Relaxed surfaces of FrRu2P2 (P4/nmm)

Miller indices refer to the conventional cell with roughly a = 4.1 Å, c = 13.9 Å. A slab's termination, or an adsorbate's site, needn't be the most stable one. Unless it was free, the lattice is the bulk crystal's, which may come from another functional.

A (001) slab (4 Fr, 8 P and 8 Ru atoms), relaxed in r2SCAN with the first 6 atoms held:
20
Lattice="5.6861 0 0 0 5.6861 0 0 0 31.307" pbc="T T F"
Ru 4.265 0 13.194
Ru 1.422 2.843 13.194
Fr 1.422 0 15.764
Fr 4.265 2.843 15.764
P 4.265 0 18.249
P 1.422 2.843 18.249
Fr 4.265 0 8.632
Ru 1.422 0 10.907
Ru 4.265 2.843 10.907
P 0.004 1.425 12.051
P 2.839 1.425 12.051
P 0.004 4.261 12.051
P 2.839 4.261 12.051
Ru 2.844 1.421 19.361
Ru 5.685 1.421 19.361
Ru 2.844 4.266 19.361
Ru 5.685 4.266 19.361
P 1.422 0 20.469
P 4.265 2.843 20.469
Fr 1.422 2.843 22.652

A (103) slab (8 Fr, 16 P and 16 Ru atoms), relaxed in r2SCAN with the first 10 atoms held:
40
Lattice="4.0207 0 0 0 18.9436 0 0 0 29.031" pbc="T T F"
Ru 1.005 6.783 13.74
P 3.016 16.255 13.74
P 3.016 7.64 14.448
Fr 1.005 10.836 14.48
Ru 1.005 17.132 14.465
Fr 3.016 1.449 14.551
P 1.005 4.646 14.583
Ru 3.016 14.098 14.566
Ru 3.016 5.503 15.291
P 1.005 14.975 15.291
Fr 3.016 6.76 8.36
P 1.005 9.754 8.388
Ru 3.016 10.495 9.065
Ru 3.016 0.946 9.39
P 1.005 1.867 9.429
Ru 1.005 9.296 10.609
Fr 1.005 13.27 10.569
P 3.016 18.303 10.91
Ru 1.005 0.314 11.268
P 3.016 10.177 11.326
P 1.005 7.158 11.466
Ru 3.016 16.145 11.523
Fr 3.016 4.08 11.559
Ru 3.016 8.042 12.179
P 1.005 17.085 12.162
Ru 1.005 4.244 16.852
P 3.016 14.144 16.869
Fr 1.005 8.206 17.472
Ru 1.005 15.084 17.508
P 3.016 5.128 17.565
P 1.005 2.109 17.705
Ru 3.016 11.972 17.763
P 1.005 12.927 18.121
Ru 3.016 2.99 18.422
Fr 3.016 17.959 18.462
P 3.016 10.419 19.602
Ru 1.005 11.34 19.641
Ru 1.005 1.791 19.966
P 3.016 2.531 20.643
Fr 1.005 5.526 20.671
